Relaxed structures: In0.25Ga0.75As/In0.375Ga0.625As on In0.3125Ga0.6875As(001)

Each layer is strained to the substrate's lattice, and an alloy is one quasirandom cell.

Bulk In0.25Ga0.75As, strained in its (001) plane (16 As, 12 Ga and 4 In atoms), relaxed in r2SCAN+rVV10:
32
Lattice="8.184 0 0 0 8.184 0 0 0 11.4722" pbc="T T T"
Ga 4.141 4.108 0.689
Ga 8.128 4.113 0.682
Ga 4.154 8.166 0.696
In 8.132 8.163 0.694
As 2.04 4.094 1.972
As 2.147 0 2.059
As 6.135 4.109 2.177
As 6.049 8.175 2.263
In 2.058 2.07 3.605
Ga 6.119 2.065 3.623
In 2.059 6.116 3.606
Ga 6.119 6.124 3.618
As 8.093 2.047 5.101
As 4.178 2.058 5.126
As 4.193 6.126 5.103
As 8.08 6.138 5.078
Ga 4.138 4.106 6.48
Ga 8.131 4.107 6.477
Ga 4.14 8.168 6.484
Ga 8.133 8.169 6.48
As 2.055 4.178 7.783
As 2.045 8.095 7.807
As 6.137 0.001 7.936
As 6.122 4.092 7.912
In 2.068 2.058 9.302
Ga 6.123 2.063 9.304
Ga 2.066 6.12 9.283
Ga 6.126 6.123 9.298
As 8.176 6.048 10.644
As 8.079 2.138 10.732
As 4.112 6.138 10.727
As 4.203 2.043 10.813

A superlattice of the two layers (48 As, 32 Ga and 16 In atoms), relaxed in r2SCAN:
96
Lattice="8.184 0 0 0 8.184 0 0 0 34.7436" pbc="T T T"
Ga 4.131 4.126 0.71
Ga 8.141 4.137 0.662
Ga 4.142 8.137 0.687
In 8.142 8.137 0.657
As 2.032 4.125 1.98
As 2.139 8.155 2.05
As 6.146 4.112 2.158
As 6.057 8.169 2.228
In 2.055 2.066 3.565
Ga 6.125 2.061 3.593
In 2.057 6.12 3.626
Ga 6.126 6.125 3.594
As 8.096 2.045 5.071
As 4.177 2.056 5.089
As 4.205 6.127 5.088
As 8.071 6.139 5.069
Ga 4.14 4.101 6.453
Ga 8.13 4.102 6.45
Ga 4.142 8.172 6.456
Ga 8.132 8.172 6.452
As 2.055 4.176 7.754
As 2.044 8.095 7.772
As 6.14 0.003 7.903
As 6.124 4.088 7.885
Ga 2.063 6.123 9.247
In 2.064 2.053 9.265
Ga 6.126 2.057 9.268
Ga 6.128 6.126 9.264
As 8.175 6.054 10.616
As 8.078 2.131 10.697
As 4.11 6.145 10.684
As 4.204 2.032 10.762
Ga 4.139 4.101 12.087
Ga 8.124 4.107 12.111
Ga 4.154 8.169 12.136
In 8.128 8.166 12.145
As 2.053 4.076 13.371
As 2.15 0.016 13.502
As 6.109 4.104 13.584
As 6.042 8.177 13.714
In 2.08 2.09 15.049
In 2.079 6.096 14.991
Ga 6.094 6.101 15.038
Ga 6.093 2.086 15.059
As 8.094 6.06 16.422
As 8.085 2.138 16.493
As 4.172 6.114 16.537
As 4.181 2.059 16.611
Ga 8.141 4.138 17.911
Ga 4.133 8.138 17.94
Ga 4.126 4.125 17.959
In 8.151 8.156 17.962
As 2.035 4.18 19.272
As 6.143 4.182 19.353
As 2.161 8.087 19.386
As 6.026 8.087 19.465
In 2.084 2.079 20.827
Ga 2.079 6.094 20.819
In 6.098 2.079 20.885
Ga 6.103 6.096 20.872
As 0.011 6.133 22.184
As 4.078 6.028 22.303
As 0.015 2.037 22.368
As 4.074 2.152 22.487
In 0.006 4.133 23.87
Ga 4.085 4.133 23.879
In 0.006 8.13 23.874
In 4.085 8.139 23.875
As 2.149 4.114 25.37
As 6.035 4.114 25.362
As 2.045 8.18 25.483
As 6.138 8.18 25.474
Ga 2.08 2.088 26.797
Ga 6.104 2.087 26.796
Ga 2.079 6.114 26.789
Ga 6.104 6.114 26.788
As 0.003 2.161 28.14
As 0.003 6.037 28.09
As 4.089 2.043 28.247
As 4.088 6.146 28.197
Ga 0.008 4.133 29.6
Ga 4.086 4.127 29.585
Ga 4.086 8.15 29.627
In 0.011 8.162 29.59
As 2.066 4.178 30.986
As 6.122 4.182 30.95
As 2.136 8.094 31.104
As 6.053 8.09 31.068
In 2.094 2.083 32.545
In 6.1 2.083 32.485
Ga 2.087 6.095 32.525
Ga 6.104 6.094 32.479
As 8.162 6.04 33.841
As 8.161 2.146 34.027
As 4.125 6.111 33.97
As 4.127 2.052 34.156
